Relaxed structures from a DFT study of the reaction O-H* + Si(OMe)4 → O-Si(OMe)3* + MeOH (first ligand exchange) on amorphous SiO2 with 4.1 OH per nm²

They can include metastable forms and reference structures, such as a clean host or a free molecule. Learned potentials proposed many of the starting structures, and made any amorphous part.

A slab (C3H20O63Si30), relaxed in r2SCAN+rVV10 with the first 34 atoms held:
116
Lattice="12.0481 0 0 -0.1842 12.0409 0 0 0 27.5" pbc="T T F"
H 6.495 8.504 6
H 1.397 2.37 6.221
H 5.891 4.253 6.189
H 11.44 11.547 6.235
O 0.269 11.591 6.618
O 0.771 2.226 6.933
O 8.161 3.645 7.092
H 10.633 4.226 7.212
Si 6.606 3.958 7.436
Si 6.571 8.685 7.449
Si 0.771 0.764 7.654
O 7.192 10.182 7.743
H 2.94 4.14 7.884
Si 9.444 3.98 8.027
O 5.941 2.668 8.148
O 7.549 7.546 8.092
O 5.076 8.57 8.086
O 2.237 0.405 8.21
O 6.488 5.182 8.481
O 9.145 0.083 8.704
O 11.695 0.874 8.784
O 9.067 5.368 8.81
O 3.884 10.753 8.875
O 9.703 2.679 8.951
Si 7.654 6.183 8.968
Si 7.948 10.878 9
Si 3.326 0.06 9.347
Si 10.2 1.178 9.301
Si 4.285 9.267 9.312
O 8.806 9.659 9.647
O 2.968 8.441 9.835
O 6.863 11.426 10.101
O 5.329 9.28 10.562
O 2.308 11.819 10.685
Si 3.002 4.293 9.332
O 2.991 5.889 9.465
O 4.474 1.165 9.664
Si 5.362 2.522 9.671
O 4.378 3.751 9.985
O 1.801 3.576 10.155
O 7.308 6.428 10.529
Si 2.844 7.021 10.578
O 6.517 2.646 10.829
O 10.331 1.082 10.902
Si 9.206 9.473 11.213
O 1.411 6.79 11.3
O 10.699 9.976 11.489
O 11.73 3.247 11.565
O 4.14 7.025 11.57
Si 1.299 3.299 11.675
O 8.993 7.964 11.709
Si 7.107 11.484 11.703
O 9.046 3.171 11.794
Si 10.451 2.338 11.927
Si 4.957 8.4 11.909
Si 7.605 2.446 12.018
Si 7.647 7.09 11.956
Si 2.014 0.275 12.143
O 7.927 0.869 12.05
O 8.203 10.381 12.105
O 1.957 1.906 12.225
O 0.339 11.77 12.356
O 6.407 8.01 12.491
O 1.695 4.56 12.641
O 5.864 11.293 12.721
Si 1.177 6.107 12.764
O 3.96 9.25 12.849
Si 11.469 10.531 12.795
O 7.926 6.04 13.139
O 0.292 9.277 13.312
O 2.761 11.61 13.273
O 10.711 1.773 13.408
O 11.714 6.142 13.355
O 7.161 2.758 13.561
O 1.984 7.137 13.742
O 10.435 11.159 13.897
Si 3.353 10.258 13.961
Si 1.181 8.42 14.373
Si 5.938 11.246 14.368
Si 10.339 0.621 14.477
H 7.996 10.369 14.486
Si 8.254 6.435 14.699
O 9.703 7.175 14.726
O 8.754 0.831 14.769
Si 7.431 1.764 14.832
O 6.22 0.711 14.936
Si 11.195 6.575 14.865
O 2.283 9.476 14.897
O 7.12 10.245 14.871
O 4.561 10.665 14.942
H 7.023 8.289 15.145
O 7.116 7.352 15.367
O 0.138 7.759 15.419
H 7.798 4.392 15.61
O 8.469 5.082 15.551
O 11.174 0.785 15.842
O 11.262 5.322 15.879
H 10.423 4.85 15.992
O 7.488 2.664 16.174
H 10.852 1.518 16.397
H 7.344 11.664 17.23
O 9.845 2.812 17.303
Si 8.249 2.634 17.63
H 9.058 11.897 17.651
H 11.746 3.318 17.879
C 8.031 11.982 18.017
H 5.762 4.23 18.166
C 10.763 3.227 18.336
O 7.924 1.275 18.434
O 7.781 3.885 18.519
H 10.46 4.194 18.735
H 7.905 11.33 18.879
C 6.455 4.091 18.998
H 10.791 2.487 19.139
H 6.128 3.245 19.607
H 6.461 4.993 19.607
